Relaxed structures from a DFT study of interstitial H in amorphous InGaZnO4 of low density (5.53 g/cm³)

They can include metastable forms and reference structures, such as a clean host or a free molecule. Learned potentials proposed many of the starting structures, and made any amorphous part.

A periodic cell (24 Ga, 1 H, 24 In, 96 O and 24 Zn atoms, charge +1), relaxed in r2SCAN:
169
Lattice="13.0894 0 0 0 13.0894 0 0 0 13.0894" pbc="T T T"
In 1.116 0.29 0.035
Ga 4.027 0.851 0.137
O 7.672 2.256 0.087
Ga 9.455 2.474 0.077
Zn 3.646 4.118 0.189
O 9.808 6.925 0.231
O 8.028 9.538 0.154
O 9.686 4.322 0.281
In 9.752 10.799 0.324
O 11.628 12.01 0.308
In 13.021 10.316 0.52
O 4.665 2.469 0.776
O 1.826 3.601 0.775
Zn 11.511 7.607 0.794
O 4.284 10.494 0.825
O 13.042 6.214 0.953
Zn 5.812 11.702 1.039
O 5.35 8.007 1.052
Ga 6.448 2.11 1.339
O 1.513 8.934 1.311
O 2.926 0.095 1.431
Zn 2.595 11.039 1.398
O 10.386 1.844 1.529
O 11.266 9.474 1.487
O 0.121 1.144 1.614
Zn 7.279 8.617 1.602
O 4.214 5.263 1.892
In 9.315 5.705 1.94
O 9.291 12.045 1.97
O 6.173 0.373 2.051
Ga 1.036 2.633 2.143
Ga 5.609 6.476 2.076
O 7.445 6.658 2.1
O 0.836 11.472 2.065
In 11.23 0.017 2.17
Zn 4.733 9.367 2.437
O 6.564 10.459 2.392
O 12.719 3.702 2.73
O 6.136 3.196 2.838
Zn 4.144 3.429 2.837
Ga 11.024 2.89 2.904
O 11.005 6.864 2.927
In 12.895 5.758 2.985
Ga 8.093 11.272 3.084
Zn 1.651 8.678 3.22
Zn 2.723 0.405 3.358
O 2.403 2.38 3.405
O 9.879 4.239 3.362
O 3.147 9.911 3.367
Zn 3.276 6.09 3.548
In 11.134 9.688 3.544
O 9.007 9.766 3.6
O 1.525 6.778 3.686
O 4.863 7.329 3.672
O 11.657 11.711 3.733
Ga 5.908 0.173 3.814
Ga 0.378 11.457 3.806
O 11.325 1.386 3.949
O 0.302 9.651 4.415
O 4.281 12.723 4.376
O 7.388 12.309 4.498
Ga 6.649 3.207 4.573
O 3.688 4.407 4.566
O 1.649 12.399 4.7
Ga 10.945 6.777 4.838
O 8.3 2.5 4.985
O 7.46 7.723 5
O 5.915 1.563 5.149
O 12.445 5.748 5.097
In 3.511 10.858 5.141
Ga 5.683 8.106 5.16
Ga 8.803 8.916 5.227
Zn 2.288 3.205 5.33
O 10.662 8.552 5.276
O 6.372 4.76 5.448
O 5.379 9.889 5.436
In 9.49 4.054 5.548
O 9.453 6.062 5.536
Ga 11.348 1.263 5.773
Zn 1.178 6.346 5.782
In 8.009 0.711 5.968
Ga 4.584 5.344 5.954
O 11.084 3.058 6.231
O 3.051 6.471 6.24
Zn 6.759 10.956 6.218
Ga 0.726 9.612 6.301
O 2.778 1.726 6.441
O 9.94 0.283 6.473
In 4.56 0.723 6.552
In 7.558 6.218 6.577
O 5.502 6.917 6.639
O 2.552 9.606 6.564
O 8.333 10.006 6.583
In 1.409 13.062 6.728
O 12.846 1.187 6.816
O 1.321 4.369 6.761
O 0.314 7.891 6.761
O 3.414 12.116 6.949
O 13.076 11.159 7.01
H 3.908 3.281 7.063
O 6.471 12.719 7.07
In 12.483 4 7.327
O 4.329 4.102 7.39
O 8.589 4.495 7.58
Zn 3.777 7.615 7.598
O 11.616 5.804 8.059
O 8.464 7.314 8.084
Ga 12.226 7.541 8.058
Zn 2.504 4.695 8.325
Zn 8.913 9.193 8.258
Zn 9.583 0.203 8.421
In 3.378 10.656 8.409
In 11.539 11.112 8.441
O 8.047 1.417 8.525
O 11.062 8.922 8.515
O 4.712 9.081 8.487
O 4.979 1.371 8.685
O 9.418 11.256 8.736
Ga 6.542 0.377 8.831
O 1.406 0.151 8.89
Zn 12.82 1.19 8.946
In 9.676 5.878 8.888
Zn 8.101 3.332 9.097
O 12.3 3.031 9.201
O 2.826 6.487 9.193
O 11.273 0.07 9.252
Zn 4.888 3.367 9.27
O 1.734 9.993 9.416
O 2.997 3.246 9.581
O 0.035 7.484 9.736
In 2.987 1.178 9.856
O 6.492 4.083 9.883
Zn 1.885 8.19 9.87
Ga 5.809 8.736 9.929
O 7.639 9.122 10.033
O 3.616 12.128 10.023
O 6.609 12.123 10.035
O 9.618 4.229 10.308
O 5.36 7.015 10.414
O 12.25 10.855 10.411
In 1.121 11.675 10.507
Zn 13.088 5.822 10.61
In 8.408 11.055 10.556
Ga 11.224 3.274 10.67
O 10.245 6.897 10.697
In 11.604 8.803 10.674
Ga 6.231 5.485 11.046
Ga 3.492 6.314 10.969
Ga 5.076 11.742 11.078
O 5.252 9.928 11.24
O 0.116 0.416 11.274
In 11.198 12.943 11.434
O 9.942 9.679 11.51
O 12.124 4.581 11.636
O 10.529 1.931 11.706
O 1.669 5.748 11.734
O 7.802 6.107 11.719
O 2.974 8.012 11.683
In 8.578 8.092 11.811
O 2.768 1.137 11.934
O 4.543 5.054 11.85
Ga 9.645 5.49 11.934
O 9.26 12.304 11.913
O 12.699 8.511 12.422
O 1.48 11.343 12.549
O 5.32 12.784 12.565
Zn 4.364 8.992 12.693
Zn 0.46 4.554 12.962
In 1.376 7.46 13.009

A periodic cell (24 Ga, 1 H, 24 In, 96 O and 24 Zn atoms, charge +1), relaxed in HSE06:
169
Lattice="13.0894 0 0 0 13.0894 0 0 0 13.0894" pbc="T T T"
In 1.117 0.29 0.027
Ga 4.018 0.85 0.122
O 7.678 2.242 0.117
Ga 9.453 2.473 0.076
Zn 3.672 4.122 0.202
O 9.802 6.911 0.222
O 8.061 9.513 0.158
O 9.665 4.32 0.262
In 9.748 10.799 0.314
O 11.611 12.002 0.308
In 13.004 10.321 0.535
O 4.672 2.458 0.754
O 1.841 3.603 0.778
Zn 11.494 7.602 0.817
O 4.275 10.499 0.828
O 13.059 6.224 0.961
Zn 5.796 11.714 1.036
O 5.348 8.013 1.082
Ga 6.436 2.098 1.345
O 1.496 8.947 1.31
O 2.922 0.097 1.418
Zn 2.576 11.04 1.369
O 10.409 1.846 1.511
O 11.263 9.477 1.509
O 0.131 1.148 1.596
Zn 7.275 8.609 1.591
O 4.23 5.262 1.907
In 9.306 5.68 1.924
O 9.296 12.038 1.96
O 6.164 0.368 2.059
Ga 1.041 2.634 2.134
Ga 5.614 6.481 2.099
O 7.447 6.637 2.094
O 0.828 11.473 2.068
In 11.226 0.021 2.157
Zn 4.731 9.392 2.439
O 6.568 10.462 2.377
O 12.725 3.707 2.717
Ga 11.034 2.891 2.89
O 6.116 3.161 2.857
Zn 4.136 3.437 2.86
O 10.994 6.803 2.89
In 12.909 5.757 2.982
Ga 8.083 11.284 3.068
Zn 1.638 8.693 3.222
O 9.859 4.21 3.344
Zn 2.718 0.402 3.354
O 2.396 2.38 3.405
O 3.151 9.902 3.386
In 11.113 9.738 3.549
Zn 3.282 6.096 3.561
O 9 9.801 3.618
O 1.53 6.783 3.68
O 4.879 7.306 3.7
O 11.662 11.735 3.724
Ga 5.895 0.172 3.819
Ga 0.379 11.467 3.807
O 11.323 1.39 3.935
O 0.286 9.669 4.418
O 4.275 12.712 4.371
O 7.385 12.317 4.484
Ga 6.636 3.197 4.588
O 3.675 4.412 4.583
O 1.639 12.405 4.708
Ga 10.929 6.764 4.794
O 8.282 2.504 5.014
O 7.462 7.719 5.01
O 12.449 5.779 5.073
In 3.515 10.857 5.145
O 5.907 1.55 5.157
Ga 5.687 8.097 5.181
O 10.649 8.537 5.222
Ga 8.798 8.916 5.219
Zn 2.281 3.201 5.343
O 5.376 9.878 5.45
In 9.502 4.036 5.537
O 6.364 4.749 5.46
O 9.453 6.035 5.51
Ga 11.361 1.272 5.756
Zn 1.185 6.369 5.789
In 8.014 0.696 5.942
Ga 4.583 5.341 5.964
O 11.125 3.078 6.19
Zn 6.76 10.947 6.231
O 3.064 6.474 6.263
Ga 0.709 9.629 6.3
O 2.789 1.718 6.444
O 9.937 0.322 6.464
In 4.567 0.722 6.565
In 7.575 6.201 6.564
O 2.526 9.658 6.562
O 8.33 9.988 6.585
O 5.522 6.903 6.652
In 1.422 13.063 6.73
O 12.848 1.16 6.803
O 1.303 4.373 6.782
O 0.313 7.909 6.774
O 3.427 12.123 6.95
O 13.05 11.156 7.025
H 3.909 3.276 7.063
O 6.498 12.725 7.065
In 12.472 4.016 7.341
O 4.322 4.095 7.391
O 8.613 4.493 7.575
Zn 3.822 7.562 7.661
O 11.621 5.814 8.068
O 8.471 7.289 8.071
Ga 12.231 7.549 8.067
Zn 2.509 4.676 8.336
Zn 8.916 9.17 8.253
Zn 9.595 0.212 8.409
In 3.372 10.661 8.401
O 11.058 8.914 8.522
O 4.707 9.092 8.501
In 11.531 11.104 8.45
O 8.059 1.419 8.557
O 4.998 1.36 8.675
O 9.424 11.259 8.722
Ga 6.563 0.377 8.827
O 1.405 0.146 8.895
Zn 12.803 1.179 8.914
In 9.684 5.876 8.884
Zn 8.102 3.34 9.096
O 12.268 3.019 9.182
O 2.826 6.484 9.214
O 11.271 0.055 9.266
Zn 4.901 3.343 9.258
O 1.763 10.011 9.448
O 3.01 3.214 9.579
O 0.032 7.496 9.746
In 2.988 1.159 9.852
O 6.488 4.098 9.879
Zn 1.879 8.205 9.899
Ga 5.812 8.752 9.936
O 7.644 9.126 10.031
O 3.654 12.138 9.994
O 6.634 12.127 10.034
O 9.626 4.243 10.308
O 5.353 7.032 10.413
O 12.253 10.83 10.395
In 8.427 11.053 10.532
In 1.092 11.673 10.511
Zn 0 5.834 10.623
Ga 11.225 3.279 10.671
O 10.238 6.896 10.691
In 11.6 8.802 10.68
Ga 6.221 5.501 11.032
Ga 3.485 6.329 10.987
Ga 5.096 11.751 11.061
O 5.269 9.94 11.249
O 0.102 0.393 11.287
In 11.188 12.96 11.441
O 9.942 9.678 11.5
O 12.158 4.557 11.625
O 10.52 1.937 11.699
O 1.665 5.781 11.746
O 7.79 6.126 11.706
O 2.97 8.02 11.705
In 8.593 8.094 11.802
O 2.757 1.118 11.922
O 4.544 5.076 11.853
Ga 9.614 5.494 11.924
O 9.269 12.285 11.897
O 12.681 8.521 12.434
O 1.451 11.345 12.55
O 5.31 12.786 12.553
Zn 4.375 9.001 12.698
Zn 0.48 4.568 12.967
In 1.357 7.483 13.013

A periodic cell (24 Ga, 1 H, 24 In, 96 O and 24 Zn atoms, charge -1), relaxed in r2SCAN:
169
Lattice="13.0894 0 0 0 13.0894 0 0 0 13.0894" pbc="T T T"
Ga 9.459 2.369 0.016
O 9.625 4.237 0.067
In 1.279 0.16 0.155
Ga 4.263 0.701 0.247
Zn 3.573 3.998 0.232
O 9.621 6.892 0.327
O 11.668 12 0.32
In 9.769 10.874 0.387
O 7.782 1.924 0.472
O 7.805 9.643 0.495
In 13.039 10.257 0.534
O 4.784 2.437 0.573
O 1.73 3.499 0.693
Zn 6.119 10.897 0.677
O 6.822 4.688 0.944
Zn 11.364 7.542 0.928
O 5.198 7.653 0.859
O 12.881 6.096 0.985
O 4.336 10.153 0.955
Ga 6.475 2.883 1.22
O 10.637 1.902 1.359
O 1.4 8.795 1.401
O 11.159 9.504 1.441
O 3.122 13.042 1.537
Ga 5.758 6.092 1.597
Zn 2.752 10.993 1.573
O 0.238 1.036 1.716
In 8.773 5.365 1.665
O 4.126 5.17 1.958
O 0.896 11.423 2.031
O 9.384 12.156 2.011
In 11.344 0.052 2.167
H 5.976 0.597 2.201
Ga 1.055 2.611 2.172
Zn 7.796 8.587 2.15
O 7.398 6.781 2.371
Zn 4.519 8.848 2.393
O 6.524 11.038 2.594
Ga 11.036 2.94 2.818
O 12.758 3.695 2.792
O 5.887 2.959 3.02
Zn 4.014 3.449 3.037
In 12.919 5.761 3.067
O 9.94 4.379 3.157
O 11.427 7.324 3.155
Ga 8.263 11.433 3.197
O 2.468 2.336 3.299
Zn 1.639 8.625 3.313
O 3.093 9.931 3.373
Ga 5.89 12.669 3.35
Zn 2.831 0.463 3.463
In 11.246 9.546 3.529
O 8.926 9.698 3.482
Zn 3.385 6.129 3.59
O 11.685 11.642 3.681
O 1.554 6.726 3.765
O 4.748 7.529 3.779
Ga 0.415 11.443 3.77
O 11.205 1.423 3.901
O 0.296 9.655 4.44
O 4.426 12.767 4.441
O 7.431 12.458 4.532
Ga 6.498 3.279 4.691
O 3.64 4.486 4.711
O 1.682 12.364 4.688
O 8.245 2.629 4.777
Ga 11.024 6.897 4.962
O 7.388 7.887 5.048
In 3.502 10.906 5.14
O 12.417 5.71 5.229
Ga 5.582 8.199 5.268
Ga 8.785 8.997 5.257
In 9.436 4.149 5.353
O 6.337 4.947 5.393
O 9.437 6.156 5.409
O 10.615 8.671 5.393
O 5.351 9.991 5.57
Ga 11.23 1.333 5.734
O 5.987 1.978 5.874
Zn 1.227 6.386 5.864
In 7.838 0.92 5.966
Zn 2.62 3.428 6.006
O 11.023 3.154 6.104
Ga 4.579 5.423 6.107
Zn 6.761 11.072 6.245
O 2.654 1.601 6.346
O 3.078 6.649 6.261
Ga 0.693 9.649 6.324
O 9.778 0.466 6.49
In 7.554 6.308 6.525
O 8.395 10.189 6.54
In 4.522 0.774 6.585
O 2.504 9.671 6.558
O 12.725 1.112 6.748
In 1.352 13.048 6.722
O 5.524 7.02 6.765
O 0.229 7.935 6.767
O 1.256 4.546 6.991
O 13.027 11.181 7.037
O 3.379 12.146 6.971
In 12.358 4.191 7.205
O 6.444 12.736 7.152
O 4.13 4.218 7.429
O 8.542 4.595 7.528
Zn 3.784 7.57 7.766
O 8.486 7.458 8.005
O 11.509 5.927 8.054
Ga 12.194 7.625 8.121
Zn 8.93 9.316 8.219
Zn 9.553 0.263 8.427
In 3.308 10.664 8.389
Zn 2.491 4.681 8.524
In 11.55 11.146 8.521
O 11.033 8.997 8.604
O 4.638 9.104 8.61
O 8.006 1.454 8.663
O 4.895 1.331 8.799
Zn 12.756 1.266 8.784
O 9.401 11.277 8.799
O 1.341 0.205 8.918
Ga 6.495 0.399 8.877
In 9.585 5.972 8.878
O 12.14 3.072 9.047
Zn 4.838 3.363 9.036
Zn 8.004 3.407 9.034
O 11.27 0.089 9.262
O 2.742 6.532 9.276
O 1.62 10.024 9.376
O 2.969 3.227 9.733
O 13.053 7.524 9.796
O 6.394 4.09 9.886
Zn 1.804 8.248 9.938
In 2.955 1.173 9.962
Ga 5.764 8.73 10.009
O 3.552 12.059 10.065
O 6.557 12.119 10.083
O 9.539 4.282 10.232
O 7.585 9.128 10.159
O 5.265 7.021 10.482
O 12.171 10.868 10.529
Ga 11.125 3.282 10.563
Zn 13.021 5.831 10.605
In 8.367 11.09 10.592
In 1.112 11.683 10.556
O 10.213 6.923 10.721
In 11.464 8.8 10.778
Ga 3.377 6.288 11.04
Ga 6.117 5.456 11.086
Ga 5.019 11.701 11.105
O 0.208 0.383 11.42
O 5.253 9.892 11.375
In 11.269 12.947 11.457
O 10.46 1.894 11.571
O 12.076 4.528 11.556
O 7.732 6.168 11.627
O 2.795 7.991 11.704
O 9.775 9.634 11.695
Ga 9.56 5.521 11.842
O 1.565 5.704 11.769
O 4.448 5.068 11.931
O 9.292 12.308 11.935
O 2.946 0.92 12.047
In 8.353 8.142 12.034
O 12.585 8.443 12.489
O 1.533 11.218 12.56
Zn 4.259 8.796 12.67
O 5.425 12.468 12.725
Zn 0.341 4.468 12.949
In 1.236 7.357 13.078

A periodic cell (24 Ga, 1 H, 24 In, 96 O and 24 Zn atoms, charge -1), relaxed in HSE06:
169
Lattice="13.0894 0 0 0 13.0894 0 0 0 13.0894" pbc="T T T"
Ga 9.46 2.376 0.023
In 1.277 0.166 0.137
O 9.616 4.244 0.059
Ga 4.254 0.701 0.238
Zn 3.587 4 0.238
O 9.611 6.892 0.327
O 11.659 12.001 0.314
In 9.773 10.874 0.371
O 7.788 1.935 0.484
O 7.813 9.639 0.478
In 13.031 10.269 0.543
O 4.79 2.429 0.569
O 1.739 3.5 0.692
Zn 6.106 10.906 0.669
Zn 11.356 7.544 0.937
O 5.187 7.645 0.878
O 6.824 4.683 0.964
O 12.894 6.107 0.993
O 4.332 10.15 0.962
Ga 6.472 2.88 1.23
O 10.635 1.903 1.365
O 1.382 8.803 1.399
O 11.155 9.515 1.443
O 3.114 13.041 1.522
Ga 5.764 6.09 1.608
Zn 2.747 10.996 1.577
O 0.237 1.043 1.686
In 8.77 5.355 1.661
O 4.138 5.164 1.97
O 0.888 11.421 2.038
O 9.393 12.145 1.995
Zn 7.826 8.575 2.119
In 11.342 0.054 2.155
H 5.95 0.617 2.212
Ga 1.058 2.61 2.16
O 7.41 6.775 2.364
Zn 4.505 8.844 2.401
O 6.524 11.064 2.574
Ga 11.048 2.943 2.814
O 12.764 3.707 2.775
O 5.891 2.964 3.03
Zn 4.014 3.448 3.054
O 9.93 4.365 3.148
In 12.931 5.769 3.068
O 11.432 7.324 3.137
Ga 8.258 11.438 3.17
O 2.465 2.327 3.287
Zn 1.618 8.635 3.311
O 3.084 9.931 3.382
Ga 5.884 12.672 3.352
Zn 2.826 0.454 3.458
In 11.238 9.557 3.52
O 8.911 9.704 3.47
Zn 3.391 6.126 3.603
O 11.682 11.645 3.663
O 1.559 6.73 3.76
O 4.75 7.528 3.793
Ga 0.409 11.445 3.773
O 11.22 1.427 3.895
O 0.277 9.663 4.444
O 4.418 12.746 4.435
O 7.437 12.458 4.51
Ga 6.498 3.276 4.702
O 3.64 4.483 4.726
O 1.669 12.362 4.698
O 8.245 2.643 4.802
Ga 11.015 6.894 4.933
O 7.391 7.871 5.063
In 3.502 10.898 5.143
O 12.42 5.732 5.211
Ga 8.775 8.997 5.234
Ga 5.588 8.187 5.278
In 9.454 4.142 5.353
O 6.336 4.931 5.424
O 9.446 6.138 5.41
O 10.6 8.665 5.355
O 5.347 9.978 5.572
Ga 11.242 1.342 5.726
O 5.987 1.942 5.844
In 7.839 0.904 5.929
Zn 1.23 6.396 5.87
Zn 2.62 3.428 6.033
O 11.057 3.169 6.085
Ga 4.58 5.418 6.119
O 3.086 6.644 6.279
Ga 0.679 9.659 6.325
Zn 6.753 11.059 6.259
O 2.668 1.593 6.352
O 9.773 0.503 6.482
In 7.565 6.297 6.529
O 8.387 10.171 6.528
In 4.528 0.765 6.59
O 2.485 9.702 6.557
O 12.726 1.089 6.744
In 1.363 13.053 6.722
O 5.536 7.009 6.771
O 0.23 7.947 6.78
O 1.242 4.542 7.008
O 3.389 12.144 6.971
O 13.011 11.175 7.055
O 6.469 12.739 7.148
In 12.355 4.19 7.23
O 4.126 4.217 7.439
O 8.559 4.599 7.535
Zn 3.811 7.543 7.798
O 8.493 7.438 8.008
O 11.522 5.925 8.07
Ga 12.201 7.625 8.131
Zn 8.948 9.298 8.196
Zn 9.555 0.269 8.414
In 3.305 10.669 8.387
Zn 2.496 4.677 8.534
In 11.542 11.139 8.527
O 11.034 8.988 8.608
O 4.637 9.117 8.613
O 8.013 1.454 8.702
Zn 12.745 1.249 8.777
O 4.907 1.32 8.79
O 9.406 11.267 8.784
O 1.347 0.2 8.918
Ga 6.51 0.399 8.873
In 9.598 5.968 8.877
O 12.117 3.057 9.044
Zn 4.835 3.347 9.042
Zn 8.006 3.412 9.042
O 11.262 0.075 9.268
O 2.741 6.531 9.295
O 1.647 10.036 9.401
O 2.968 3.199 9.727
O 13.048 7.534 9.807
O 6.388 4.106 9.881
In 2.96 1.156 9.955
Zn 1.799 8.257 9.964
Ga 5.76 8.746 10.013
O 3.576 12.069 10.047
O 6.575 12.119 10.08
O 9.544 4.29 10.236
O 7.578 9.133 10.171
O 5.26 7.038 10.483
O 12.172 10.854 10.514
Ga 11.125 3.284 10.573
Zn 13.016 5.841 10.62
In 8.378 11.082 10.569
In 1.089 11.679 10.556
O 10.21 6.916 10.721
In 11.461 8.801 10.78
Ga 6.109 5.473 11.07
Ga 3.368 6.301 11.057
Ga 5.032 11.709 11.092
O 0.194 0.368 11.413
O 5.247 9.902 11.375
O 12.1 4.509 11.549
In 11.262 12.955 11.456
O 10.461 1.897 11.581
O 7.718 6.183 11.632
O 2.791 7.995 11.724
O 9.779 9.626 11.689
Ga 9.534 5.527 11.839
O 1.558 5.731 11.782
O 4.446 5.08 11.924
O 9.304 12.284 11.911
O 2.938 0.916 12.036
In 8.361 8.146 12.024
O 12.577 8.459 12.491
O 1.505 11.231 12.557
Zn 4.272 8.795 12.677
O 5.417 12.476 12.711
Zn 0.353 4.482 12.958
In 1.218 7.378 13.079

A periodic cell (24 Ga, 24 In, 96 O and 24 Zn atoms), relaxed in r2SCAN:
168
Lattice="13.0894 0 0 0 13.0894 0 0 0 13.0894" pbc="T T T"
Ga 9.477 2.364 0.018
In 1.297 0.166 0.118
O 9.511 4.234 0.074
Ga 4.245 0.741 0.176
Zn 3.601 4.048 0.248
O 9.661 6.886 0.316
O 11.722 12.013 0.299
O 7.794 1.871 0.447
In 9.78 10.936 0.386
O 7.761 9.805 0.502
In 13.067 10.274 0.511
O 4.801 2.436 0.688
O 1.757 3.517 0.682
Zn 6.122 11.107 0.705
O 4.933 7.455 0.875
Zn 11.386 7.565 0.917
O 12.913 6.109 0.971
O 4.471 10.14 0.981
O 10.68 1.945 1.347
Ga 6.525 2.761 1.302
O 1.455 8.813 1.368
O 11.14 9.543 1.436
Zn 2.815 10.966 1.498
O 3.168 13.03 1.488
O 0.283 1.039 1.695
O 6.839 4.521 1.706
In 8.801 5.401 1.716
Ga 5.731 6.131 1.888
O 4.159 4.996 2.038
O 0.964 11.412 2.015
O 9.498 12.255 1.996
Zn 7.862 8.729 2.122
In 11.426 0.092 2.152
Ga 1.075 2.628 2.151
O 7.445 6.938 2.185
Zn 4.391 8.718 2.329
O 6.558 12.146 2.279
Ga 11.07 2.958 2.822
O 12.789 3.705 2.789
Zn 4.046 3.284 3.014
In 12.897 5.771 3.052
O 11.43 7.362 3.107
Ga 8.196 11.793 3.122
O 5.913 2.161 3.162
O 10.005 4.417 3.174
O 2.449 2.284 3.303
Zn 1.623 8.602 3.284
Zn 2.795 0.413 3.393
O 3.128 9.86 3.355
O 8.662 9.976 3.441
In 11.266 9.619 3.498
Ga 5.961 0.246 3.557
Zn 3.331 5.988 3.612
O 4.866 7.303 3.637
O 1.562 6.702 3.73
Ga 0.47 11.42 3.749
O 11.752 11.68 3.676
O 11.24 1.443 3.897
O 0.312 9.637 4.423
O 4.431 12.932 4.448
O 7.448 12.69 4.592
Ga 6.514 3.196 4.704
O 3.72 4.34 4.697
O 1.743 12.326 4.674
O 8.27 2.613 4.795
Ga 10.993 6.955 4.903
O 7.439 7.872 4.94
Ga 5.627 8.14 5.121
In 3.562 10.925 5.077
O 6.372 4.922 5.228
O 12.394 5.775 5.205
Ga 8.693 9.147 5.15
In 9.469 4.149 5.336
O 10.513 8.747 5.257
O 5.422 9.961 5.339
O 9.461 6.154 5.407
Ga 11.268 1.335 5.73
Zn 1.221 6.386 5.84
O 6.021 2.022 6.01
Zn 2.627 3.409 6.029
Ga 4.63 5.375 6.045
O 11.042 3.155 6.115
O 3.116 6.611 6.135
In 7.894 0.995 6.163
Zn 6.691 11.09 6.231
Ga 0.752 9.636 6.306
O 9.844 0.455 6.518
O 2.65 1.605 6.462
In 7.592 6.324 6.463
O 2.57 9.639 6.499
O 8.322 10.21 6.54
In 4.52 0.788 6.63
O 5.559 6.994 6.642
O 12.766 1.115 6.733
In 1.371 13.02 6.713
O 0.26 7.936 6.77
O 3.422 12.109 6.923
O 1.265 4.57 6.959
O 13.074 11.165 7.016
In 12.373 4.19 7.219
O 6.405 12.718 7.173
O 4.17 4.246 7.42
O 8.534 4.602 7.495
Zn 3.793 7.57 7.651
O 8.475 7.466 7.985
O 11.533 5.918 8.088
Ga 12.23 7.615 8.129
Zn 8.97 9.312 8.156
Zn 9.596 0.208 8.445
In 3.339 10.638 8.355
Zn 2.513 4.71 8.495
O 4.701 9.087 8.498
In 11.604 11.12 8.517
O 8.018 1.426 8.581
O 11.052 8.981 8.581
O 4.915 1.335 8.837
Zn 12.776 1.265 8.765
O 9.44 11.239 8.796
O 1.347 0.183 8.898
Ga 6.495 0.375 8.897
In 9.584 5.982 8.855
Zn 4.849 3.371 9.03
Zn 8.017 3.41 9.004
O 12.162 3.07 9.056
O 2.765 6.558 9.225
O 11.314 0.063 9.258
O 1.642 10.009 9.329
O 2.97 3.244 9.686
O 13.055 7.528 9.816
In 2.939 1.193 9.922
O 6.42 4.088 9.867
Zn 1.82 8.244 9.928
Ga 5.764 8.72 9.956
O 3.541 12.066 10.017
O 6.584 12.079 10.071
O 9.535 4.29 10.217
O 7.575 9.095 10.211
O 5.268 7.013 10.444
O 12.208 10.837 10.526
In 1.151 11.665 10.53
Ga 11.128 3.295 10.559
Zn 13.027 5.818 10.597
In 8.392 11.05 10.59
O 10.133 6.944 10.716
In 11.454 8.792 10.784
Ga 6.116 5.463 11.047
Ga 3.389 6.289 11.01
Ga 5.007 11.685 11.05
O 5.165 9.873 11.288
O 0.238 0.37 11.388
In 11.301 12.952 11.44
O 10.471 1.902 11.566
O 12.047 4.552 11.573
O 1.577 5.701 11.736
O 2.817 7.991 11.683
O 9.777 9.629 11.732
Ga 9.541 5.519 11.85
O 7.675 6.131 11.774
O 4.454 5.035 11.886
O 9.324 12.317 11.893
O 2.926 1.007 12.014
In 8.354 8.132 12.054
O 12.591 8.457 12.5
O 1.591 11.221 12.546
O 5.389 12.538 12.617
Zn 4.33 8.776 12.66
Zn 0.358 4.481 12.938
In 1.264 7.364 13.051
